Relaxed structures from a DFT study of Sb on In's site in In2O3 (Ia-3)

They can include metastable forms and reference structures, such as a clean host or a free molecule. Learned potentials proposed many of the starting structures, and made any amorphous part.

A periodic cell (In63O96Sb, charge +2), relaxed in HSE06:
160
Lattice="-10.1395 0 10.1395 -10.1395 0 -10.1395 0 -10.1395 -10.1395" pbc="T T T"
O -8.874 -8.918 -16.921
O -11.652 -8.952 -16.341
In -10.168 -7.603 -15.546
In -7.607 -9.802 -15.181
O -13.629 -8.941 -14.103
O -9.019 -8.578 -14.08
O -11.251 -6.629 -14.015
O -6.258 -9.007 -13.697
In -4.727 -10.137 -12.684
In -12.675 -7.604 -12.674
In -7.61 -7.594 -12.676
In -10.484 -5.064 -12.664
O -11.332 -9.022 -11.71
O -8.953 -6.19 -11.708
O -8.575 -8.949 -11.288
O -14.099 -8.579 -11.333
O -3.963 -8.571 -11.342
O -6.19 -6.634 -11.339
O -11.262 -3.51 -11.334
O -11.721 -6.268 -11.245
In -10.147 -7.603 -10.481
In -2.552 -9.798 -10.151
In -12.672 -9.804 -10.15
In -7.609 -5.412 -10.136
In -12.685 -4.726 -10.137
In -15.182 -7.606 -9.802
In -5.074 -7.601 -9.797
In -10.152 -2.551 -9.798
O -6.64 -8.946 -9.028
O -1.114 -8.562 -8.957
O -13.698 -6.257 -9.006
O -3.502 -6.257 -9.019
O -8.576 -3.87 -9.019
O -11.717 -1.197 -9.039
O -16.922 -8.874 -8.919
O -11.289 -8.574 -8.949
O -9.029 -6.639 -8.946
O -14.107 -3.514 -8.935
O -14.081 -9.018 -8.577
O -3.871 -9.019 -8.575
O -6.263 -6.181 -8.57
O -11.344 -3.962 -8.571
O -8.958 -1.113 -8.562
O -16.476 -6.29 -8.427
In -5.413 -10.136 -7.607
Sb -17.745 -7.604 -7.604
In -12.677 -7.609 -7.594
In -7.605 -7.604 -7.604
In -2.534 -7.599 -7.615
In -14.841 -5.061 -7.564
In -9.798 -5.073 -7.601
In -4.728 -5.062 -7.605
In -12.675 -2.535 -7.604
In -7.616 -2.533 -7.599
In -10.509 -0.008 -7.644
O -8.947 -9.028 -6.639
O -11.34 -6.19 -6.634
O -1.13 -6.19 -6.631
O -16.392 -3.956 -6.647
O -6.261 -3.921 -6.634
O -14.007 -1.107 -6.638
O -6.181 -8.569 -6.262
O -16.43 -8.427 -6.335
O -14.097 -6.647 -6.252
O -3.922 -6.634 -6.26
O -18.567 -6.335 -6.29
O -9.02 -3.501 -6.257
O -11.243 -1.555 -6.273
O -11.709 -8.952 -6.19
O -8.57 -6.262 -6.18
O -13.633 -3.872 -6.169
O -3.499 -3.877 -6.186
O -6.632 -1.129 -6.19
In -10.137 -7.608 -5.412
In -15.198 -2.518 -5.41
In -5.06 -2.537 -5.405
In -7.602 -9.797 -5.073
In -12.658 -5.411 -5.057
In -2.538 -5.405 -5.059
In -17.705 -4.701 -5.061
In -7.606 -4.727 -5.062
In -12.665 -0.343 -5.071
In -15.201 -7.564 -4.701
In -5.064 -7.605 -4.727
In -10.146 -2.544 -4.725
O -13.654 -8.935 -3.966
O -16.787 -6.252 -3.956
O -1.563 -3.878 -3.952
O -8.58 -1.193 -3.958
O -9.02 -8.575 -3.87
O -11.248 -6.638 -3.866
O -6.636 -6.26 -3.921
O -11.7 -3.874 -3.947
O -16.31 -3.493 -3.872
O -6.188 -3.498 -3.877
O -14.088 -1.559 -3.874
O -3.953 -1.562 -3.878
O -6.258 -9.019 -3.501
O -14.013 -6.169 -3.493
O -3.879 -6.187 -3.498
O -19.076 -3.967 -3.514
O -8.942 -3.963 -3.488
O -11.332 -1.117 -3.508
In -12.675 -7.604 -2.534
In -7.601 -7.615 -2.533
In -15.551 -5.057 -2.518
In -10.484 -5.071 -2.524
In -5.406 -5.059 -2.537
In -17.745 -2.535 -2.534
In -12.675 -2.535 -2.535
In -7.605 -2.535 -2.535
In -2.535 -2.534 -2.534
In -14.866 -0.005 -2.544
In -9.805 -0.01 -2.532
O -11.337 -9.039 -1.576
O -3.879 -3.952 -1.561
O -14.015 -3.947 -1.559
O -16.414 -1.102 -1.555
O -6.269 -1.106 -1.581
O -8.952 -6.202 -1.512
O -11.258 -3.507 -1.191
O -19.18 -1.576 -1.196
O -9.023 -1.571 -1.192
O -8.563 -8.957 -1.113
O -6.191 -6.631 -1.129
O -11.696 -6.273 -1.103
O -16.778 -3.866 -1.107
O -6.63 -3.876 -1.111
O -13.648 -1.191 -1.117
O -3.511 -1.195 -1.122
In -10.149 -7.644 -0.368
In -15.212 -2.524 -0.343
In -5.065 -2.525 -0.344
In -7.604 -5.406 -0.027
In -12.685 -4.725 -0.005
In -17.785 -0.368 -0.008
In -7.604 -0.342 -0.007
In -10.151 -2.532 0.336
O -8.579 -3.94 1.121
O -11.712 -1.192 1.118
O -14.104 -3.488 1.199
O -6.191 -1.568 1.188
O -16.342 -1.512 1.188
O -8.92 -6.782 1.266
O -11.334 -3.959 1.56
O -8.95 -1.148 1.565
In -9.803 -5.042 2.534
In -12.675 -2.535 2.535
In -7.595 -2.537 2.53
In -15.547 -0.027 2.537
In -10.482 -0.007 2.537
O -14.016 -1.111 3.51
O -9.008 -3.557 3.883
O -11.246 -1.581 3.872
O -6.635 -1.199 3.95
In -12.665 -0.344 5.076
In -10.138 -2.545 5.414
O -8.572 -1.203 6.178
O -11.335 -1.122 6.63
In -9.799 -0.012 7.588

A periodic cell (In63O96Sb, charge +2), relaxed in DD-r2SCAN (23.2% exact exchange):
160
Lattice="-10.079 0 10.079 -10.079 0 -10.079 0 -10.079 -10.079" pbc="T T T"
O -8.819 -8.867 -16.82
O -11.582 -8.897 -16.239
In -10.105 -7.556 -15.451
In -7.564 -9.746 -15.092
O -13.547 -8.886 -14.022
O -8.967 -8.528 -13.992
O -11.18 -6.59 -13.928
O -6.222 -8.958 -13.615
In -4.699 -10.077 -12.608
In -12.599 -7.559 -12.598
In -7.564 -7.551 -12.6
In -10.421 -5.034 -12.587
O -11.267 -8.972 -11.641
O -8.896 -6.151 -11.638
O -14.018 -8.529 -11.268
O -3.941 -8.519 -11.277
O -6.15 -6.596 -11.274
O -11.192 -3.488 -11.268
O -8.524 -8.895 -11.217
O -11.651 -6.233 -11.175
In -10.086 -7.559 -10.418
In -12.597 -9.747 -10.089
In -2.535 -9.74 -10.09
In -7.563 -5.38 -10.075
In -12.609 -4.699 -10.076
In -15.093 -7.563 -9.746
In -5.043 -7.556 -9.738
In -10.091 -2.535 -9.739
O -6.601 -8.891 -8.977
O -13.616 -6.222 -8.958
O -3.481 -6.223 -8.967
O -8.524 -3.845 -8.968
O -11.645 -1.191 -8.987
O -16.822 -8.819 -8.866
O -11.218 -8.524 -8.894
O -1.103 -8.51 -8.899
O -8.978 -6.6 -8.89
O -14.026 -3.492 -8.88
O -13.994 -8.967 -8.527
O -3.845 -8.969 -8.523
O -6.228 -6.141 -8.518
O -11.278 -3.941 -8.519
O -8.9 -1.103 -8.509
O -16.379 -6.252 -8.376
In -5.38 -10.076 -7.562
Sb -17.639 -7.559 -7.559
In -12.601 -7.563 -7.55
In -7.56 -7.559 -7.559
In -2.519 -7.556 -7.567
In -9.739 -5.043 -7.555
In -4.701 -5.033 -7.559
In -12.599 -2.52 -7.559
In -7.568 -2.518 -7.555
In -10.444 -0.008 -7.596
In -14.755 -5.032 -7.522
O -8.891 -8.978 -6.599
O -1.126 -6.152 -6.591
O -11.274 -6.15 -6.595
O -16.299 -3.937 -6.609
O -6.224 -3.901 -6.595
O -13.921 -1.099 -6.599
O -16.331 -8.377 -6.3
O -18.456 -6.3 -6.251
O -11.639 -8.896 -6.151
O -6.141 -8.519 -6.227
O -14.016 -6.609 -6.219
O -3.902 -6.595 -6.223
O -8.968 -3.48 -6.222
O -11.172 -1.547 -6.238
O -6.591 -1.126 -6.151
O -8.519 -6.228 -6.14
O -3.477 -3.852 -6.147
O -13.553 -3.848 -6.131
In -10.076 -7.563 -5.379
In -15.108 -2.505 -5.378
In -5.029 -2.522 -5.372
In -7.556 -9.739 -5.042
In -12.584 -5.379 -5.028
In -2.522 -5.372 -5.029
In -17.602 -4.675 -5.031
In -7.56 -4.7 -5.033
In -12.59 -0.341 -5.041
In -5.034 -7.56 -4.7
In -15.111 -7.522 -4.675
In -10.086 -2.531 -4.698
O -13.572 -8.881 -3.946
O -16.689 -6.219 -3.937
O -6.596 -6.224 -3.901
O -11.631 -3.851 -3.927
O -1.553 -3.853 -3.93
O -6.148 -3.477 -3.852
O -14.007 -1.552 -3.85
O -3.931 -1.553 -3.852
O -8.529 -1.19 -3.939
O -8.969 -8.523 -3.844
O -11.178 -6.599 -3.841
O -16.211 -3.474 -3.848
O -6.223 -8.967 -3.48
O -13.928 -6.131 -3.473
O -3.852 -6.147 -3.476
O -18.96 -3.947 -3.492
O -8.886 -3.943 -3.467
O -11.267 -1.109 -3.487
In -12.599 -7.559 -2.519
In -7.556 -7.568 -2.518
In -15.458 -5.028 -2.504
In -10.421 -5.042 -2.51
In -5.372 -5.029 -2.521
In -17.639 -2.52 -2.519
In -12.6 -2.52 -2.52
In -7.56 -2.52 -2.519
In -2.52 -2.519 -2.519
In -14.777 -0.006 -2.53
In -9.747 -0.011 -2.517
O -11.271 -8.987 -1.565
O -13.93 -3.927 -1.551
O -3.853 -3.931 -1.552
O -6.233 -1.096 -1.571
O -8.897 -6.16 -1.502
O -16.317 -1.093 -1.547
O -11.188 -3.487 -1.187
O -19.067 -1.566 -1.191
O -8.972 -1.563 -1.187
O -8.51 -8.899 -1.102
O -6.152 -6.591 -1.125
O -11.627 -6.238 -1.092
O -16.679 -3.841 -1.098
O -6.59 -3.85 -1.1
O -13.566 -1.187 -1.108
O -3.488 -1.189 -1.112
In -10.087 -7.596 -0.364
In -15.121 -2.51 -0.341
In -5.034 -2.509 -0.341
In -7.556 -5.372 -0.025
In -12.61 -4.698 -0.006
In -17.676 -0.364 -0.008
In -7.559 -0.34 -0.006
In -10.09 -2.518 0.333
O -8.528 -3.914 1.113
O -11.642 -1.188 1.108
O -14.023 -3.468 1.194
O -6.152 -1.56 1.183
O -16.24 -1.503 1.183
O -8.867 -6.742 1.261
O -11.269 -3.939 1.551
O -8.895 -1.138 1.556
In -9.747 -5.014 2.516
In -12.599 -2.52 2.52
In -7.551 -2.521 2.516
In -15.452 -0.026 2.524
In -10.419 -0.006 2.521
O -13.929 -1.101 3.49
O -11.175 -1.572 3.846
O -8.959 -3.537 3.858
O -6.596 -1.195 3.93
In -12.588 -0.341 5.046
In -10.077 -2.529 5.381
O -8.52 -1.198 6.139
O -11.268 -1.113 6.591
In -9.74 -0.011 7.544

A periodic cell (In63O96Sb, charge +2), relaxed in r2SCAN:
160
Lattice="-10.1569 0 10.1569 -10.1569 0 -10.1569 0 -10.1569 -10.1569" pbc="T T T"
O -8.892 -8.938 -16.947
O -11.674 -8.966 -16.366
In -10.183 -7.614 -15.57
In -7.622 -9.822 -15.209
O -13.651 -8.956 -14.128
O -9.036 -8.593 -14.1
O -11.269 -6.642 -14.037
O -6.27 -9.026 -13.718
In -4.735 -10.155 -12.706
In -12.697 -7.618 -12.696
In -7.622 -7.609 -12.698
In -10.502 -5.073 -12.685
O -11.353 -9.039 -11.732
O -8.967 -6.2 -11.729
O -14.125 -8.593 -11.355
O -3.97 -8.584 -11.362
O -6.199 -6.648 -11.359
O -11.28 -3.514 -11.354
O -8.589 -8.964 -11.304
O -11.742 -6.28 -11.263
In -10.164 -7.617 -10.499
In -12.694 -9.822 -10.167
In -2.555 -9.814 -10.168
In -7.622 -5.422 -10.153
In -12.706 -4.735 -10.154
In -15.21 -7.622 -9.821
In -5.082 -7.614 -9.813
In -10.169 -2.555 -9.814
O -11.738 -1.2 -9.056
O -6.653 -8.961 -9.045
O -11.305 -8.588 -8.964
O -1.114 -8.575 -8.97
O -9.046 -6.652 -8.96
O -13.719 -6.269 -9.025
O -3.506 -6.269 -9.035
O -8.588 -3.876 -9.036
O -16.948 -8.892 -8.938
O -14.133 -3.518 -8.95
O -14.101 -9.036 -8.592
O -3.877 -9.037 -8.587
O -6.275 -6.19 -8.583
O -11.363 -3.97 -8.584
O -8.971 -1.113 -8.575
O -16.501 -6.297 -8.445
In -10.526 -0.009 -7.655
In -5.422 -10.154 -7.621
Sb -17.775 -7.618 -7.617
In -12.699 -7.622 -7.609
In -7.618 -7.618 -7.617
In -2.538 -7.614 -7.626
In -14.867 -5.07 -7.58
In -9.814 -5.082 -7.614
In -4.736 -5.072 -7.618
In -12.697 -2.539 -7.617
In -7.627 -2.537 -7.613
O -8.961 -9.045 -6.652
O -16.423 -3.965 -6.66
O -14.03 -1.109 -6.651
O -11.36 -6.199 -6.647
O -1.136 -6.2 -6.642
O -6.272 -3.931 -6.647
O -6.191 -8.583 -6.274
O -16.455 -8.445 -6.343
O -14.123 -6.66 -6.265
O -3.931 -6.647 -6.271
O -18.602 -6.344 -6.297
O -9.036 -3.506 -6.269
O -11.26 -1.56 -6.285
O -11.73 -8.966 -6.2
O -8.584 -6.275 -6.19
O -13.656 -3.879 -6.179
O -3.503 -3.883 -6.196
O -6.643 -1.135 -6.2
In -10.154 -7.621 -5.421
In -15.225 -2.524 -5.42
In -5.068 -2.542 -5.413
In -7.615 -9.814 -5.081
In -12.681 -5.421 -5.067
In -2.542 -5.414 -5.068
In -17.737 -4.71 -5.07
In -7.619 -4.736 -5.072
In -12.687 -0.344 -5.08
In -15.227 -7.58 -4.71
In -5.073 -7.618 -4.735
In -10.163 -2.55 -4.733
O -13.676 -8.951 -3.975
O -16.818 -6.265 -3.965
O -11.722 -3.882 -3.955
O -1.567 -3.884 -3.959
O -8.594 -1.198 -3.967
O -9.037 -8.588 -3.875
O -11.266 -6.652 -3.872
O -6.648 -6.271 -3.93
O -16.337 -3.499 -3.878
O -6.197 -3.503 -3.882
O -14.113 -1.565 -3.881
O -3.96 -1.566 -3.883
O -6.27 -9.035 -3.505
O -14.036 -6.18 -3.498
O -3.883 -6.196 -3.503
O -19.108 -3.976 -3.518
O -8.956 -3.972 -3.493
O -11.353 -1.119 -3.512
In -12.697 -7.618 -2.539
In -7.614 -7.626 -2.537
In -15.578 -5.067 -2.523
In -10.502 -5.081 -2.529
In -5.414 -5.068 -2.541
In -17.775 -2.539 -2.539
In -12.697 -2.54 -2.539
In -7.618 -2.539 -2.539
In -2.539 -2.539 -2.538
In -14.891 -0.006 -2.55
In -9.822 -0.011 -2.537
O -11.357 -9.056 -1.58
O -14.039 -3.955 -1.564
O -3.884 -3.96 -1.565
O -16.442 -1.103 -1.56
O -6.28 -1.106 -1.584
O -8.967 -6.21 -1.516
O -11.276 -3.513 -1.195
O -19.213 -1.58 -1.199
O -9.04 -1.575 -1.195
O -8.576 -8.97 -1.113
O -6.2 -6.643 -1.135
O -11.718 -6.285 -1.103
O -16.809 -3.873 -1.108
O -6.642 -3.88 -1.111
O -13.67 -1.195 -1.118
O -3.514 -1.197 -1.123
In -10.166 -7.655 -0.368
In -15.238 -2.529 -0.344
In -5.073 -2.529 -0.345
In -7.614 -5.414 -0.026
In -12.708 -4.734 -0.006
In -17.813 -0.369 -0.008
In -7.618 -0.343 -0.006
In -10.168 -2.537 0.336
O -8.593 -3.943 1.122
O -11.733 -1.196 1.118
O -14.13 -3.494 1.202
O -6.201 -1.573 1.191
O -16.367 -1.517 1.191
O -8.939 -6.79 1.266
O -11.356 -3.967 1.564
O -8.965 -1.148 1.569
In -9.822 -5.053 2.536
In -12.697 -2.539 2.54
In -7.609 -2.541 2.535
In -15.571 -0.026 2.544
In -10.5 -0.006 2.54
O -14.038 -1.111 3.515
O -9.026 -3.562 3.888
O -11.264 -1.585 3.878
O -6.648 -1.203 3.958
In -12.686 -0.345 5.085
In -10.155 -2.549 5.423
O -8.585 -1.206 6.188
O -11.354 -1.123 6.643
In -9.815 -0.011 7.602
